Relaxed surfaces of Mg2SnO4 (Imma)

Miller indices refer to the conventional cell with roughly a = 5.8 Å, b = 11.7 Å, c = 8.4 Å. A slab's termination, or an adsorbate's site, needn't be the most stable one. Unless it was free, the lattice is the bulk crystal's, which may come from another functional.

A (001) slab (24 Mg, 48 O and 12 Sn atoms), relaxed in r2SCAN+rVV10:
84
Lattice="6.0267 0 0 0 12.2945 0 0 0 27.1569" pbc="T T F"
O 2.654 0.036 6.935
O 2.654 6.111 6.935
O 2.896 9.221 7.132
O 0.605 3.074 7.173
Mg 1.595 1.513 7.284
Mg 1.595 4.635 7.284
Sn 2.815 7.568 8.151
Sn 2.815 10.874 8.151
Mg 5.869 3.074 9.122
O 1.274 1.42 9.265
O 4.542 1.513 9.292
O 4.542 4.634 9.292
O 1.274 4.727 9.265
O 4.452 7.646 9.282
O 1.173 7.679 9.282
Mg 5.823 9.221 9.306
O 1.173 10.763 9.282
O 4.452 10.796 9.282
Mg 5.834 6.158 9.467
Mg 5.834 12.284 9.467
Sn 2.921 1.376 10.342
Sn 2.921 4.772 10.342
O 5.839 9.221 11.304
O 2.826 3.074 11.391
O 5.887 3.074 11.411
Mg 1.344 7.806 11.44
Mg 1.344 10.636 11.44
O 2.843 6.33 11.508
O 5.852 6.345 11.451
Mg 4.328 7.806 11.459
Mg 4.328 10.636 11.459
O 2.843 12.112 11.508
O 5.852 12.097 11.451
O 2.837 9.221 11.611
Sn 5.868 1.428 12.534
Sn 5.868 4.719 12.534
Mg 2.84 3.074 13.476
Mg 2.846 0 13.578
O 1.459 1.525 13.606
O 4.232 1.53 13.585
O 1.459 4.622 13.606
O 4.232 4.617 13.585
Mg 2.846 6.147 13.578
O 1.459 7.672 13.55
O 4.232 7.677 13.572
O 1.459 10.769 13.55
O 4.232 10.764 13.572
Mg 2.84 9.221 13.681
Sn 5.868 7.575 14.623
Sn 5.868 10.867 14.623
O 2.837 3.074 15.546
O 2.843 0.183 15.649
O 2.843 5.964 15.649
O 5.852 0.197 15.706
Mg 1.344 1.658 15.717
Mg 4.328 1.659 15.698
Mg 1.344 4.489 15.717
Mg 4.328 4.488 15.698
O 5.852 5.95 15.706
O 5.887 9.221 15.746
O 2.826 9.221 15.766
O 5.839 3.074 15.853
Sn 2.921 7.523 16.815
Sn 2.921 10.919 16.815
Mg 5.834 0.011 17.69
Mg 5.834 6.136 17.69
O 1.173 1.532 17.875
O 4.452 1.498 17.875
Mg 5.823 3.074 17.851
O 1.173 4.615 17.875
O 4.452 4.649 17.875
O 1.274 7.567 17.892
O 4.542 7.66 17.865
O 4.542 10.781 17.865
O 1.274 10.875 17.892
Mg 5.869 9.221 18.035
Sn 2.815 1.421 19.006
Sn 2.815 4.727 19.006
Mg 1.595 7.66 19.873
Mg 1.595 10.782 19.873
O 2.896 3.074 20.025
O 0.605 9.221 19.984
O 2.654 6.183 20.222
O 2.654 12.259 20.222

A (001) slab (40 Mg, 80 O and 20 Sn atoms), relaxed in r2SCAN+rVV10 with the first 56 atoms held:
140
Lattice="6.0267 0 0 0 12.2945 0 0 0 35.7149" pbc="T T F"
Sn 0 1.398 13.628
Sn 0 4.749 13.628
Mg 3.013 3.074 14.594
O 1.618 7.665 14.642
O 4.409 7.665 14.642
O 1.618 10.777 14.642
O 4.409 10.777 14.642
Mg 3.013 0 14.673
O 1.618 1.518 14.704
O 4.409 1.518 14.704
O 1.618 4.629 14.704
O 4.409 4.629 14.704
Mg 3.013 6.147 14.673
Mg 3.013 9.221 14.752
Sn 0 7.545 15.718
Sn 0 10.896 15.718
O 3.013 3.074 16.645
O 3.013 0.169 16.75
O 3.013 5.978 16.75
Mg 1.507 1.653 16.813
Mg 4.52 1.653 16.813
Mg 1.507 4.494 16.813
Mg 4.52 4.494 16.813
O 0 9.221 16.801
O 3.013 9.221 16.824
O 0 0.169 16.875
O 0 5.978 16.875
O 0 3.074 16.98
Sn 3.013 7.545 17.907
Sn 3.013 10.896 17.907
O 1.396 1.518 18.921
O 4.631 1.518 18.921
O 1.396 4.629 18.921
O 4.631 4.629 18.921
Mg 0 9.221 18.873
Mg 0 0 18.952
Mg 0 3.074 19.031
Mg 0 6.147 18.952
O 1.396 7.665 18.983
O 4.631 7.665 18.983
O 1.396 10.777 18.983
O 4.631 10.777 18.983
Sn 3.013 1.398 19.997
Sn 3.013 4.749 19.997
O 0 9.221 20.924
O 0 6.316 21.029
O 0 12.126 21.029
O 0 3.074 21.103
O 3.013 3.074 21.08
Mg 1.507 7.801 21.091
Mg 4.52 7.801 21.091
Mg 1.507 10.641 21.091
Mg 4.52 10.641 21.091
O 3.013 6.316 21.154
O 3.013 12.126 21.154
O 3.013 9.221 21.259
Sn 0 10.92 6.934
O 0 4.295 7.511
O 3.013 2.942 8.093
O 3.013 9.192 8.147
O 3.013 0.105 8.161
O 0 0.293 8.231
O 3.013 5.869 8.213
Mg 1.596 1.482 8.305
Mg 4.431 1.482 8.305
O 0 3.002 8.337
Mg 1.722 4.399 8.333
Mg 4.305 4.399 8.333
O 0 9.552 8.266
Sn 3.013 7.559 9.196
Sn 3.013 10.795 9.27
Mg 0 9.251 10.184
O 1.388 1.559 10.348
O 4.639 1.559 10.348
O 1.368 4.621 10.318
O 4.659 4.621 10.318
Mg 0 12.246 10.307
O 1.412 7.59 10.355
O 4.614 7.59 10.355
Mg 0 3.055 10.547
Mg 0 6.173 10.513
O 1.451 10.823 10.458
O 4.576 10.823 10.458
Sn 3.013 1.366 11.419
Sn 3.013 4.771 11.409
O 0 9.212 12.309
O 0 12.15 12.447
O 3.013 3.086 12.472
O 0 6.322 12.487
Mg 1.514 7.831 12.496
Mg 4.512 7.831 12.496
Mg 1.507 10.651 12.501
Mg 4.519 10.651 12.501
O 0 3.083 12.551
O 3.013 6.307 12.586
O 3.013 12.151 12.628
O 3.013 9.219 12.7
Sn 0 1.398 22.184
Sn 0 4.749 22.184
Mg 3.013 3.074 23.1
O 1.638 1.527 23.239
O 4.388 1.527 23.239
O 1.638 4.62 23.239
O 4.388 4.62 23.239
Mg 3.013 6.178 23.235
O 1.609 7.666 23.191
O 4.417 7.666 23.191
O 1.609 10.776 23.191
O 4.417 10.776 23.191
Mg 3.013 12.264 23.235
Mg 3.013 9.221 23.377
Sn 0 7.562 24.28
Sn 0 10.88 24.279
O 3.013 0.152 25.291
Mg 1.47 1.576 25.297
Mg 4.557 1.576 25.297
O 0 3.074 25.334
O 3.013 3.074 25.316
Mg 1.47 4.571 25.297
Mg 4.557 4.571 25.297
O 3.013 5.995 25.291
O 0 9.221 25.338
O 0 0.19 25.391
O 0 5.957 25.391
O 3.013 9.221 25.493
Sn 3.013 7.497 26.595
Sn 3.013 10.945 26.595
Mg 0 0.046 27.441
O 1.475 1.698 27.431
O 4.552 1.698 27.431
Mg 0 3.074 27.361
Sn 3.013 3.074 27.431
O 1.475 4.449 27.431
O 4.552 4.449 27.431
Mg 0 6.101 27.441
Mg 0 9.221 27.368
O 1.316 7.621 27.523
O 4.71 7.621 27.523
O 1.316 10.821 27.523
O 4.71 10.821 27.523
